Relaxed point defects in Pb2Sb2Te5 (P-3m1)

Each is one defect in a periodic cell, named by the atoms that it adds and removes. Nearby atoms may have rearranged, and its site needn't be the most stable one. Unless it was free, the lattice is the bulk crystal's, which may come from another functional.

One Te vacancy (Pb14Sb14Te34, charge +2), relaxed in r2SCAN+rVV10:
62
Lattice="-8.8224 7.6404 0 -11.028 -3.8202 0 -2.2056 3.8202 17.8241" pbc="T T T"
Te -11.041 -3.8 0.02
Te -13.197 0.008 0.015
Te -8.813 -0.028 0.018
Te -4.425 -0.007 0.006
Te -15.437 3.815 0.016
Te -11.038 3.83 0.004
Te -6.628 3.827 0.035
Pb -8.879 2.478 1.834
Pb -4.324 2.542 1.845
Pb -17.698 2.621 1.839
Pb -11.089 6.397 1.942
Pb -11.045 -1.273 1.995
Pb -6.62 -1.321 1.958
Pb -13.191 2.562 1.954
Te -11.021 1.304 3.949
Te -2.232 1.272 3.923
Te -15.41 1.239 4.018
Te -6.634 1.299 3.998
Te -17.625 5.099 3.952
Te -13.228 5.091 3.983
Te -8.808 5.129 4.018
Sb -8.605 0.129 5.739
Sb -13.477 0.157 5.813
Sb -8.853 7.391 5.777
Sb -11.095 3.756 5.887
Sb -15.486 3.921 5.878
Sb -13.152 7.62 5.872
Sb -6.638 3.828 6.01
Te -8.842 2.544 7.53
Te -13.316 2.568 7.522
Te -4.443 2.575 7.545
Te -11.043 6.317 7.515
Te -15.419 6.423 7.495
Te -6.666 6.374 7.539
Te -10.995 1.215 10.323
Te -15.403 1.264 10.34
Te -6.587 1.263 10.331
Te -17.639 5.113 10.311
Te -13.198 5.083 10.33
Te -8.792 5.083 10.332
Te -10.965 8.924 10.311
Sb -15.426 3.807 11.949
Sb -11.007 3.819 11.946
Sb -6.589 3.815 11.948
Sb -13.213 7.638 11.933
Sb -8.801 7.641 11.939
Sb -13.203 -0.02 11.959
Sb -17.63 7.625 11.953
Te -13.245 2.544 13.906
Te -4.418 2.534 13.904
Te -8.832 2.556 13.908
Te -15.436 6.348 13.908
Te -19.846 6.35 13.909
Te -11.019 6.368 13.891
Te -6.62 6.364 13.899
Pb -11.007 1.255 15.799
Pb -17.635 5.082 15.831
Pb -13.195 5.106 15.79
Pb -8.822 5.095 15.819
Pb -4.429 5.103 15.792
Pb -15.436 8.911 15.784
Pb -11.013 8.926 15.835

One Te vacancy (Pb14Sb14Te34, charge -2), loosely relaxed in r2SCAN+rVV10:
62
Lattice="-8.8224 7.6404 0 -11.028 -3.8202 0 -2.2056 3.8202 17.8241" pbc="T T T"
Te -15.358 3.778 0.026
Pb -11.003 -1.294 1.993
Pb -6.543 -1.186 2.003
Pb -13.269 2.524 1.987
Pb -8.767 2.527 2.029
Pb -17.657 2.584 2.016
Pb -11.019 6.378 1.993
Pb -4.478 2.579 2.064
Te -15.487 1.328 3.82
Te -2.18 1.298 3.849
Te -17.575 5.106 3.816
Te -6.608 1.305 3.906
Te -13.195 5.093 3.865
Te -8.824 5.082 3.887
Te -10.813 0.985 4.286
Sb -8.748 7.989 5.735
Sb -13.301 0.051 5.942
Sb -15.387 3.922 5.929
Sb -6.686 3.888 5.927
Sb -13.278 7.586 5.923
Sb -10.899 3.89 5.975
Sb -10.594 -0.623 6.717
Te -15.417 6.372 7.433
Te -10.977 6.509 7.442
Te -6.623 6.51 7.431
Te -4.497 2.516 7.525
Te -13.231 2.563 7.526
Te -8.79 2.679 7.503
Te -10.947 1.207 10.258
Te -6.577 1.25 10.286
Te -15.381 1.253 10.28
Te -17.597 5.117 10.259
Te -13.15 5.075 10.267
Te -8.748 5.14 10.28
Te -10.927 8.929 10.268
Sb -13.165 -0.025 11.928
Sb -15.4 3.816 11.896
Sb -10.991 3.844 11.912
Sb -6.579 3.82 11.916
Sb -17.612 7.627 11.94
Sb -13.192 7.643 11.911
Sb -8.776 7.618 11.936
Te -13.186 2.546 13.841
Te -8.788 2.531 13.846
Te -4.396 2.524 13.828
Te -10.991 6.348 13.808
Te -6.587 6.36 13.847
Te -15.405 6.339 13.857
Te -19.83 6.368 13.864
Pb -10.989 1.282 15.813
Pb -8.793 5.078 15.841
Pb -4.369 5.099 15.829
Pb -17.61 5.082 15.864
Pb -13.195 5.094 15.86
Pb -15.406 8.914 15.854
Pb -11.019 8.915 15.856
Te -13.218 0.008 17.734
Te -15.406 3.818 17.741
Te -10.988 3.792 17.776
Te -6.573 3.834 17.756
Te -13.205 7.635 17.774
Te -8.851 7.596 17.797

One Te vacancy (Pb14Sb14Te34, charge -1, atomic moments summing to 0.6 μB), relaxed in r2SCAN+rVV10:
62
Lattice="-8.8224 7.6404 0 -11.028 -3.8202 0 -2.2056 3.8202 17.8241" pbc="T T T"
Te -15.366 3.787 0.03
Pb -11.008 -1.293 1.989
Pb -6.531 -1.185 1.989
Pb -13.265 2.537 1.957
Pb -8.746 2.538 2.02
Pb -17.656 2.587 1.98
Pb -11.007 6.391 1.984
Pb -4.468 2.561 2.081
Te -15.481 1.321 3.844
Te -17.577 5.091 3.823
Te -6.62 1.301 3.936
Te -2.16 1.283 3.859
Te -13.194 5.1 3.885
Te -8.804 5.083 3.921
Te -10.834 1.02 4.256
Sb -8.701 7.985 5.774
Sb -13.339 0.122 5.947
Sb -6.678 3.855 5.928
Sb -15.403 3.956 5.926
Sb -13.257 7.596 5.921
Sb -10.9 3.899 5.969
Sb -10.592 -0.543 6.7
Te -15.434 6.408 7.423
Te -6.615 6.505 7.448
Te -4.471 2.531 7.538
Te -13.241 2.598 7.534
Te -8.798 2.632 7.509
Te -10.964 6.494 7.454
Te -15.394 1.247 10.28
Te -10.953 1.188 10.263
Te -6.58 1.245 10.282
Te -17.602 5.111 10.255
Te -13.168 5.068 10.26
Te -8.755 5.116 10.274
Te -10.937 8.916 10.252
Sb -13.179 -0.036 11.92
Sb -15.409 3.817 11.89
Sb -11.005 3.831 11.904
Sb -6.594 3.813 11.909
Sb -17.613 7.621 11.939
Sb -13.195 7.639 11.906
Sb -8.785 7.614 11.92
Te -13.193 2.535 13.831
Te -8.795 2.525 13.842
Te -4.394 2.514 13.831
Te -10.99 6.342 13.807
Te -15.403 6.338 13.86
Te -19.831 6.359 13.861
Te -6.594 6.362 13.853
Pb -11.001 1.29 15.799
Pb -8.794 5.07 15.842
Pb -4.376 5.1 15.822
Pb -15.397 8.912 15.849
Pb -17.608 5.078 15.854
Pb -13.193 5.09 15.859
Pb -11.015 8.908 15.851
Te -13.216 0.007 17.745
Te -15.402 3.813 17.754
Te -10.981 3.791 17.786
Te -6.56 3.826 17.773
Te -13.2 7.626 17.779
Te -8.833 7.584 17.797

One Pb vacancy (Pb13Sb14Te35, charge -2), relaxed in r2SCAN+rVV10:
62
Lattice="-8.8224 7.6404 0 -11.028 -3.8202 0 -2.2056 3.8202 17.8241" pbc="T T T"
Te -11.03 -3.746 0.006
Te -13.18 -0.029 0.008
Te -8.893 -0.037 0.012
Te -6.615 3.816 0.034
Pb -6.69 -1.276 1.976
Pb -13.213 2.496 1.973
Pb -8.858 2.491 1.978
Pb -17.693 2.594 1.977
Pb -4.358 2.562 1.98
Pb -11.008 6.422 1.974
Te -11.041 1.214 3.918
Te -15.444 1.289 3.908
Te -6.601 1.296 3.897
Te -2.136 1.311 3.917
Te -17.687 5.126 3.924
Te -13.229 5.103 3.882
Te -8.82 5.089 3.901
Sb -4.277 0.063 5.764
Sb -11.082 3.674 5.766
Sb -15.573 3.922 5.784
Sb -13.247 0.041 5.876
Sb -8.807 -0.016 5.862
Sb -6.635 3.826 5.862
Sb -8.883 7.641 5.875
Te -11.048 -1.268 7.499
Te -13.253 2.545 7.48
Te -8.852 2.546 7.476
Te -4.443 2.568 7.486
Te -15.477 6.38 7.46
Te -11.065 6.381 7.477
Te -6.667 6.376 7.484
Te -15.401 1.273 10.321
Te -10.991 1.265 10.318
Te -6.583 1.269 10.314
Te -17.617 5.085 10.321
Te -13.21 5.086 10.315
Te -8.797 5.088 10.325
Te -10.997 8.909 10.321
Sb -13.178 -0.025 11.976
Sb -15.442 3.799 11.964
Sb -11.024 3.847 11.976
Sb -6.588 3.827 11.974
Sb -17.638 7.634 11.957
Sb -13.223 7.632 11.962
Sb -8.805 7.631 11.983
Te -13.242 2.538 13.895
Te -4.406 2.539 13.888
Te -8.825 2.55 13.887
Te -19.855 6.368 13.879
Te -15.447 6.359 13.894
Te -11.032 6.367 13.879
Te -6.63 6.354 13.889
Pb -15.432 8.916 15.843
Pb -11.028 1.285 15.879
Pb -17.56 5.042 15.949
Pb -13.22 5.089 15.881
Pb -8.91 5.057 15.95
Pb -4.405 5.103 15.893
Pb -10.999 9.009 15.958
Te -6.63 3.816 17.817
Te -17.638 7.642 17.821
Te -13.236 7.655 17.819

One Sb vacancy (Pb14Sb13Te35, charge -3), relaxed in r2SCAN+rVV10:
62
Lattice="-8.8224 7.6404 0 -11.028 -3.8202 0 -2.2056 3.8202 17.8241" pbc="T T T"
Pb -11.031 -1.282 2.042
Pb -13.236 2.54 1.999
Pb -17.66 2.556 2.039
Pb -6.702 -1.283 2.096
Pb -4.372 2.48 2.075
Pb -8.783 2.601 2.093
Pb -11.019 6.367 2.052
Te -15.444 1.287 3.898
Te -11.028 1.274 3.898
Te -6.614 1.267 3.9
Te -2.193 1.268 3.92
Te -17.681 5.091 3.93
Te -13.22 5.089 3.897
Te -8.806 5.122 3.919
Sb -13.138 -0.054 5.926
Sb -8.911 -0.023 5.926
Sb -15.536 3.741 5.919
Sb -6.614 3.916 5.928
Sb -11.054 3.954 5.936
Sb -13.178 7.587 5.925
Te -11.039 -1.274 7.443
Te -11.039 6.398 7.442
Te -6.66 6.364 7.425
Te -4.381 2.51 7.495
Te -13.27 2.566 7.467
Te -8.839 2.608 7.496
Te -15.504 6.357 7.486
Te -15.383 1.257 10.296
Te -10.995 1.302 10.292
Te -6.58 1.271 10.291
Te -17.62 5.083 10.282
Te -13.219 5.08 10.305
Te -8.785 5.099 10.294
Te -10.981 8.904 10.289
Sb -13.233 0.007 11.931
Sb -15.405 3.83 11.943
Sb -10.996 3.806 11.946
Sb -6.588 3.821 11.945
Sb -17.636 7.639 11.927
Sb -13.209 7.623 11.939
Sb -8.802 7.639 11.95
Te -8.82 2.543 13.849
Te -4.417 2.547 13.845
Te -15.443 6.363 13.845
Te -13.235 2.544 13.853
Te -19.84 6.36 13.855
Te -11.032 6.372 13.863
Te -6.621 6.358 13.869
Pb -11.017 1.28 15.874
Pb -17.646 5.099 15.869
Pb -13.224 5.09 15.874
Pb -8.803 5.091 15.886
Pb -4.403 5.089 15.862
Pb -15.416 8.915 15.886
Pb -11 8.908 15.87
Te -13.235 0.001 17.781
Te -15.438 3.821 17.784
Te -11.03 3.811 17.778
Te -6.6 3.82 17.781
Te -17.639 7.64 17.788
Te -13.234 7.645 17.787
Te -8.83 7.657 17.774

One interstitial Te atom (Pb14Sb14Te36, charge -2), loosely relaxed in r2SCAN+rVV10:
64
Lattice="-8.8224 7.6404 0 -11.028 -3.8202 0 -2.2056 3.8202 17.8241" pbc="T T T"
Pb -9.033 2.695 1.739
Pb -6.572 -1.197 1.906
Pb -13.127 2.358 1.859
Pb -11.028 6.425 1.926
Pb -17.577 2.6 1.95
Pb -4.411 2.631 1.984
Pb -11.124 -1.353 2.054
Te -6.876 1.599 3.408
Te -12.99 4.787 3.561
Te -15.385 1.387 3.841
Te -17.572 5.139 3.845
Te -8.785 5.163 3.791
Te -10.909 1.199 3.866
Te -2.317 1.253 3.92
Te -5.422 -0.429 5.392
Sb -10.913 3.803 5.702
Sb -6.523 3.906 5.747
Sb -8.788 7.724 5.736
Sb -13.164 0.054 5.767
Sb -8.42 -0.025 5.962
Sb -15.277 4.201 5.956
Te -6.615 6.402 7.308
Te -11.1 -1.254 7.391
Te -8.687 2.55 7.417
Te -13.147 2.658 7.391
Te -10.741 6.223 7.424
Te -4.343 2.895 7.502
Sb -13.41 7.513 7.99
Te -16.096 6.029 8.201
Te -11.032 1.225 10.252
Te -15.477 1.309 10.321
Te -13.291 5.001 10.332
Te -8.793 5.047 10.335
Te -11.042 8.815 10.336
Te -6.665 1.275 10.353
Te -17.885 4.89 10.485
Sb -13.283 -0.02 11.908
Sb -11.047 3.76 11.917
Sb -15.524 3.725 12.033
Sb -6.667 3.813 11.973
Sb -17.761 7.564 11.98
Sb -13.292 7.585 11.999
Sb -8.937 7.515 12.062
Te -13.266 2.481 13.814
Te -8.931 2.543 13.786
Te -4.425 2.489 13.804
Te -11.165 6.248 13.905
Te -19.921 6.336 13.86
Te -6.691 6.296 13.922
Te -15.508 6.355 13.869
Pb -15.529 8.973 15.739
Pb -13.303 5.048 15.835
Pb -4.393 5.015 15.814
Pb -11.077 8.87 15.812
Pb -11.029 1.244 15.871
Pb -17.666 5.086 15.851
Pb -8.895 5.079 15.895
Te -15.448 3.674 17.647
Te -13.422 7.713 17.556
Te -6.628 3.851 17.731
Te -17.625 7.643 17.748
Te -8.851 7.665 17.73
Te -11.001 11.425 17.718
Te -11.069 3.777 17.803

One interstitial Te atom (Pb14Sb14Te36, charge -1, atomic moments summing to 0.6 μB), loosely relaxed in r2SCAN+rVV10:
64
Lattice="-8.8224 7.6404 0 -11.028 -3.8202 0 -2.2056 3.8202 17.8241" pbc="T T T"
Pb -9.142 2.667 1.638
Pb -4.335 2.546 1.789
Pb -6.59 -1.262 1.881
Pb -11.11 -1.363 2.025
Pb -17.625 2.518 1.958
Pb -13.232 2.565 2.043
Pb -11.048 6.333 2.014
Te -6.85 1.537 3.114
Te -15.425 1.187 3.839
Te -8.814 5.042 3.821
Te -17.588 5.085 3.835
Te -10.956 1.24 3.864
Te -2.283 1.234 3.906
Te -13.196 5.033 3.899
Te -5.668 0.357 5.523
Sb -13.105 -0.005 5.738
Sb -11.026 3.784 5.71
Sb -8.815 7.599 5.667
Sb -15.492 3.62 5.817
Sb -6.427 3.365 5.912
Sb -8.654 -0.147 6.056
Te -6.682 6.161 7.288
Te -11.118 -1.352 7.415
Te -13.202 2.548 7.392
Te -10.803 6.248 7.437
Te -8.819 2.472 7.487
Te -4.153 3.046 7.777
Te -15.862 5.859 7.839
Sb -13.199 7.789 8.068
Te -11.048 1.239 10.259
Te -6.616 1.255 10.312
Te -17.73 4.964 10.34
Te -13.259 5.063 10.334
Te -8.768 5.072 10.309
Te -15.439 1.379 10.388
Te -10.987 8.889 10.402
Sb -11.034 3.802 11.894
Sb -17.711 7.595 11.905
Sb -13.261 0.032 11.967
Sb -15.477 3.803 12.015
Sb -6.663 3.856 11.976
Sb -13.276 7.629 12.043
Sb -8.833 7.596 12.01
Te -8.929 2.533 13.775
Te -13.245 2.55 13.847
Te -19.869 6.339 13.842
Te -4.434 2.555 13.857
Te -11.061 6.331 13.852
Te -6.64 6.308 13.892
Te -15.492 6.393 13.858
Pb -15.564 8.965 15.711
Pb -13.237 5.109 15.785
Pb -11.081 8.924 15.789
Pb -11.068 1.235 15.864
Pb -17.664 5.093 15.858
Pb -8.854 5.059 15.855
Pb -4.379 5.115 15.881
Te -13.443 7.751 17.586
Te -11.071 3.771 17.74
Te -6.614 3.807 17.711
Te -15.363 3.859 17.703
Te -17.669 7.611 17.734
Te -8.853 7.649 17.7
Te -11.04 11.415 17.787

One interstitial Pb atom (Pb15Sb14Te35, charge +4), relaxed in r2SCAN+rVV10:
64
Lattice="-8.8224 7.6404 0 -11.028 -3.8202 0 -2.2056 3.8202 17.8241" pbc="T T T"
Te -13.227 -0.008 0.008
Te -8.821 0.001 0.001
Te -11.044 3.815 0.004
Te -6.633 3.828 0.001
Pb -11.046 -1.286 1.945
Pb -6.579 -1.28 1.944
Pb -8.865 2.531 1.879
Pb -4.448 2.557 1.895
Pb -11.054 6.374 1.915
Pb -13.225 2.536 1.995
Pb -17.61 2.555 1.953
Te -11.017 1.247 3.903
Te -15.448 1.259 3.915
Te -6.657 1.274 3.865
Te -2.21 1.265 3.913
Te -17.636 5.103 3.9
Te -13.209 5.082 3.907
Te -8.83 5.136 3.905
Sb -8.868 7.58 5.496
Sb -13.294 0.049 5.848
Sb -4.547 0.042 5.775
Sb -11.068 3.728 5.834
Sb -6.591 3.75 5.824
Sb -15.403 3.853 5.788
Sb -8.827 0.029 5.87
Te -11.171 6.335 7.323
Te -6.489 6.268 7.369
Te -11.06 -0.974 7.534
Te -8.83 2.533 7.51
Te -4.452 2.533 7.484
Te -13.272 2.576 7.485
Te -15.476 6.394 7.474
Pb -8.823 7.633 8.918
Te -6.573 1.236 10.334
Te -15.4 1.284 10.339
Te -11.023 1.279 10.314
Te -8.792 4.775 10.273
Te -13.194 5.061 10.339
Te -11.159 9.014 10.447
Te -17.498 5.126 10.497
Sb -11.021 3.785 11.95
Sb -13.262 0.068 11.998
Sb -8.781 0.089 11.98
Sb -15.302 3.777 12.045
Sb -6.561 3.764 11.963
Sb -13.265 7.6 12.031
Sb -8.779 7.712 12.331
Te -8.829 2.565 13.912
Te -4.405 2.56 13.904
Te -19.841 6.329 13.918
Te -15.463 6.375 13.915
Te -11.036 6.355 13.923
Te -6.612 6.374 13.905
Te -13.196 2.543 13.957
Pb -15.444 8.923 15.825
Pb -17.619 5.084 15.91
Pb -13.268 5.101 15.88
Pb -8.804 5.097 15.873
Pb -4.376 5.083 15.921
Pb -11.064 8.903 15.863
Pb -10.983 1.295 15.952
Te -6.623 3.826 17.81
Te -17.625 7.645 17.82
Te -11.014 11.447 17.816

One interstitial Pb atom (Pb15Sb14Te35, charge +2), loosely relaxed in r2SCAN+rVV10:
64
Lattice="-8.8224 7.6404 0 -11.028 -3.8202 0 -2.2056 3.8202 17.8241" pbc="T T T"
Te -13.233 -0.003 0.009
Te -11.032 3.832 0.003
Te -6.628 3.825 0.001
Pb -11.045 -1.283 1.938
Pb -6.588 -1.294 1.909
Pb -17.643 2.543 1.941
Pb -8.861 2.523 1.901
Pb -4.433 2.565 1.904
Pb -11.038 6.381 1.934
Pb -13.227 2.555 1.975
Te -6.621 1.273 3.847
Te -15.444 1.28 3.873
Te -11.017 1.257 3.87
Te -2.219 1.293 3.878
Te -17.627 5.106 3.869
Te -13.213 5.108 3.885
Te -8.827 5.091 3.861
Sb -8.839 7.637 5.492
Sb -8.792 0.042 5.796
Sb -4.509 0.035 5.789
Sb -13.326 0.057 5.786
Sb -11.033 3.722 5.783
Sb -6.612 3.749 5.764
Sb -15.382 3.868 5.781
Te -11.064 -1.124 7.338
Te -11.169 6.306 7.32
Te -6.528 6.3 7.313
Te -8.836 2.544 7.448
Te -13.26 2.558 7.456
Te -4.463 2.554 7.456
Te -15.475 6.387 7.456
Pb -8.819 7.642 8.916
Te -15.39 1.266 10.363
Te -11.014 1.267 10.374
Te -6.586 1.262 10.373
Te -13.194 5.07 10.353
Te -8.789 4.94 10.477
Te -17.5 5.153 10.5
Te -11.12 8.977 10.509
Sb -8.814 0.091 12.032
Sb -15.34 3.784 12.025
Sb -11.06 3.773 12.02
Sb -6.528 3.765 12.031
Sb -13.292 7.586 12.039
Sb -13.239 0.068 12.055
Sb -8.822 7.638 12.337
Te -4.405 2.538 13.945
Te -8.829 2.557 13.947
Te -15.456 6.347 13.936
Te -6.601 6.348 13.936
Te -13.229 2.543 13.976
Te -11.048 6.348 13.95
Te -19.839 6.367 13.959
Pb -15.443 8.903 15.845
Pb -10.989 1.296 15.922
Pb -17.634 5.078 15.889
Pb -13.264 5.11 15.915
Pb -8.805 5.098 15.884
Pb -4.391 5.072 15.917
Pb -11.03 8.919 15.877
Te -11.027 3.819 17.821
Te -6.617 3.821 17.81
Te -22.044 7.634 17.821
Te -17.634 7.625 17.819

One interstitial Sb atom (Pb14Sb15Te35, charge +5), loosely relaxed in r2SCAN+rVV10:
64
Lattice="-8.8224 7.6404 0 -11.028 -3.8202 0 -2.2056 3.8202 17.8241" pbc="T T T"
Te -11.037 -3.792 0.018
Te -13.269 -0.029 0.035
Te -8.79 0 0.036
Te -4.407 0.007 0.015
Te -15.42 3.789 0.015
Te -11.019 3.813 0.02
Te -6.652 3.873 0.021
Pb -4.479 2.541 1.829
Pb -6.606 -1.355 1.872
Pb -10.979 -1.237 1.876
Pb -8.84 2.517 1.873
Pb -17.726 2.61 1.883
Pb -13.233 2.553 1.862
Pb -11.015 6.358 1.884
Te -15.479 1.298 3.935
Te -2.203 1.317 3.905
Te -17.627 5.126 3.9
Te -13.2 5.09 3.946
Te -8.809 5.096 3.945
Te -6.637 1.196 3.962
Te -11.055 1.289 3.953
Sb -8.86 7.529 5.63
Sb -8.975 0.101 5.699
Sb -4.142 0.069 5.703
Sb -15.334 3.839 5.671
Sb -13.478 0.199 5.754
Sb -6.678 3.501 5.76
Sb -11.043 3.832 5.875
Te -6.669 6.256 7.338
Te -11.209 -1.217 7.389
Te -4.45 2.528 7.436
Te -15.414 6.379 7.427
Te -11 6.409 7.444
Te -8.861 2.507 7.485
Te -13.292 2.591 7.466
Sb -17.719 5.089 8.288
Te -15.358 1.251 10.328
Te -13.172 5.057 10.344
Te -8.82 5.12 10.346
Te -10.994 1.334 10.35
Te -6.604 1.317 10.353
Te -11.029 8.861 10.365
Te -17.522 5.114 10.982
Sb -10.988 3.855 11.943
Sb -13.184 -0.091 11.969
Sb -6.56 3.879 11.95
Sb -13.294 7.634 11.978
Sb -8.834 0.36 12.081
Sb -15.081 3.591 12.09
Sb -9.045 7.515 12.114
Te -4.424 2.561 13.871
Te -15.435 6.347 13.932
Te -6.615 6.35 13.92
Te -19.865 6.373 13.936
Te -13.137 2.48 13.976
Te -8.794 2.65 13.965
Te -11.092 6.353 13.962
Pb -17.633 5.066 15.801
Pb -4.44 5.081 15.814
Pb -15.4 8.878 15.799
Pb -11.042 8.97 15.804
Pb -10.914 1.227 15.868
Pb -13.304 5.075 15.864
Pb -8.785 5.203 15.897

One interstitial Sb atom (Pb14Sb15Te35, charge +3), loosely relaxed in r2SCAN+rVV10:
64
Lattice="-8.8224 7.6404 0 -11.028 -3.8202 0 -2.2056 3.8202 17.8241" pbc="T T T"
Te -13.237 -0.005 0.011
Te -19.82 3.813 0.011
Te -11.04 3.832 0.004
Pb -11.044 -1.279 1.936
Pb -6.584 -1.302 1.904
Pb -17.64 2.536 1.942
Pb -8.877 2.517 1.896
Pb -4.429 2.576 1.901
Pb -11.033 6.386 1.927
Pb -13.222 2.554 1.996
Te -15.441 1.271 3.913
Te -11.01 1.262 3.91
Te -6.622 1.272 3.898
Te -2.239 1.307 3.87
Te -17.608 5.113 3.859
Te -13.213 5.116 3.917
Te -8.827 5.072 3.852
Sb -8.833 7.637 5.471
Sb -8.773 0.004 5.827
Sb -13.36 0.052 5.801
Sb -4.492 0.077 5.815
Sb -11.01 3.698 5.801
Sb -6.649 3.743 5.78
Sb -15.367 3.917 5.793
Te -11.069 6.355 7.344
Te -6.616 6.357 7.321
Te -11.068 -1.235 7.36
Te -8.835 2.523 7.471
Te -13.263 2.561 7.46
Te -4.475 2.568 7.48
Te -15.451 6.397 7.491
Sb -8.809 7.637 8.92
Te -15.38 1.251 10.337
Te -13.216 5.062 10.324
Te -11.019 1.292 10.351
Te -6.583 1.26 10.359
Te -8.782 5.05 10.458
Te -17.597 5.108 10.48
Te -11.031 8.918 10.494
Sb -13.207 0.067 12.038
Sb -8.84 0.127 12.018
Sb -15.358 3.742 12.001
Sb -11.081 3.81 11.996
Sb -6.491 3.768 12.016
Sb -13.306 7.545 12.025
Sb -8.826 7.639 12.361
Te -13.232 2.543 13.92
Te -4.41 2.546 13.906
Te -8.836 2.553 13.908
Te -15.456 6.342 13.902
Te -6.577 6.331 13.944
Te -11.066 6.345 13.959
Te -19.84 6.387 13.965
Pb -15.449 8.901 15.825
Pb -10.975 1.301 15.928
Pb -17.637 5.071 15.896
Pb -13.271 5.117 15.919
Pb -8.804 5.094 15.886
Pb -4.395 5.058 15.921
Pb -11.035 8.926 15.879
Te -11.027 3.819 17.819
Te -6.614 3.819 17.808
Te -17.627 7.624 17.817
Te -8.852 7.644 17.809

One interstitial Sb atom (Pb14Sb15Te35, charge +4, atomic moments summing to 0.6 μB), relaxed in r2SCAN+rVV10:
64
Lattice="-8.8224 7.6404 0 -11.028 -3.8202 0 -2.2056 3.8202 17.8241" pbc="T T T"
Te -11.034 -3.795 0.003
Te -13.262 -0.022 0.025
Te -8.799 0.003 0.027
Te -15.419 3.792 0.007
Te -11.028 3.812 0.014
Te -6.643 3.873 0.015
Pb -4.458 2.53 1.845
Pb -6.607 -1.346 1.888
Pb -10.984 -1.246 1.889
Pb -8.834 2.522 1.889
Pb -17.718 2.604 1.895
Pb -13.237 2.551 1.893
Pb -11.021 6.366 1.889
Te -6.634 1.209 3.918
Te -15.478 1.289 3.917
Te -11.055 1.294 3.931
Te -2.2 1.32 3.891
Te -17.627 5.121 3.901
Te -13.21 5.094 3.932
Te -8.827 5.096 3.928
Sb -8.951 0.098 5.706
Sb -4.172 0.073 5.723
Sb -6.671 3.539 5.75
Sb -15.357 3.83 5.68
Sb -8.855 7.539 5.655
Sb -13.451 0.181 5.76
Sb -11.046 3.833 5.854
Te -6.668 6.217 7.336
Te -11.23 -1.192 7.372
Te -4.459 2.538 7.436
Te -15.374 6.417 7.39
Te -11.009 6.402 7.445
Te -8.864 2.519 7.471
Te -13.289 2.587 7.456
Sb -17.706 5.098 8.311
Te -15.353 1.251 10.33
Te -10.979 1.309 10.347
Te -13.181 5.052 10.341
Te -8.817 5.113 10.345
Te -6.61 1.313 10.353
Te -11.03 8.865 10.358
Te -17.541 5.115 11.021
Sb -10.987 3.837 11.94
Sb -13.178 -0.083 11.97
Sb -6.559 3.876 11.951
Sb -13.29 7.633 11.975
Sb -8.82 0.346 12.106
Sb -15.097 3.607 12.097
Sb -9.049 7.516 12.115
Te -4.422 2.552 13.868
Te -11.101 6.342 13.948
Te -6.618 6.345 13.92
Te -19.867 6.372 13.939
Te -15.427 6.351 13.934
Te -13.137 2.476 13.967
Te -8.798 2.656 13.964
Pb -17.633 5.073 15.804
Pb -4.438 5.083 15.817
Pb -15.395 8.881 15.814
Pb -11.041 8.957 15.817
Pb -10.924 1.232 15.884
Pb -13.295 5.069 15.882
Pb -8.791 5.198 15.904
Te -6.624 3.82 17.821

One interstitial Sb atom (Pb14Sb15Te35, charge +2, atomic moments summing to 0.5 μB), loosely relaxed in r2SCAN+rVV10:
64
Lattice="-8.8224 7.6404 0 -11.028 -3.8202 0 -2.2056 3.8202 17.8241" pbc="T T T"
Te -13.239 -0.007 0.005
Te -11.033 3.823 0.001
Te -8.813 7.623 0.014
Pb -11.044 -1.279 1.934
Pb -6.585 -1.29 1.905
Pb -17.646 2.543 1.95
Pb -8.866 2.534 1.892
Pb -4.439 2.578 1.912
Pb -11.037 6.38 1.936
Pb -13.227 2.55 1.98
Te -15.447 1.294 3.891
Te -11.011 1.281 3.884
Te -6.611 1.291 3.873
Te -2.234 1.307 3.864
Te -17.613 5.129 3.865
Te -13.223 5.113 3.913
Te -8.83 5.077 3.86
Sb -8.831 7.673 5.531
Sb -8.786 0.049 5.823
Sb -13.347 0.073 5.799
Sb -4.5 0.077 5.806
Sb -11.02 3.718 5.795
Sb -6.639 3.758 5.771
Sb -15.368 3.918 5.792
Te -11.066 -1.21 7.315
Te -6.613 6.354 7.309
Te -11.097 6.351 7.351
Te -8.833 2.548 7.469
Te -13.261 2.557 7.459
Te -4.462 2.571 7.468
Te -15.46 6.41 7.485
Sb -8.81 7.639 8.937
Te -15.395 1.249 10.349
Te -13.207 5.051 10.338
Te -11.023 1.261 10.355
Te -6.585 1.262 10.366
Te -8.787 4.999 10.514
Te -17.548 5.128 10.469
Te -11.058 8.937 10.504
Sb -13.218 0.055 12.048
Sb -8.827 0.109 12.023
Sb -15.348 3.739 12.015
Sb -6.5 3.741 12.021
Sb -11.071 3.758 12.003
Sb -13.304 7.545 12.031
Sb -8.821 7.6 12.272
Te -8.837 2.537 13.94
Te -4.403 2.522 13.935
Te -15.448 6.345 13.91
Te -11.057 6.329 13.948
Te -6.591 6.332 13.947
Te -13.243 2.528 13.954
Te -19.838 6.379 13.951
Pb -15.443 8.905 15.842
Pb -10.983 1.281 15.928
Pb -17.634 5.076 15.879
Pb -13.265 5.109 15.912
Pb -8.807 5.096 15.885
Pb -4.385 5.062 15.905
Pb -11.025 8.915 15.865
Te -11.026 3.818 17.82
Te -6.61 3.824 17.81
Te -17.635 7.633 17.821
Te -8.83 7.655 17.805
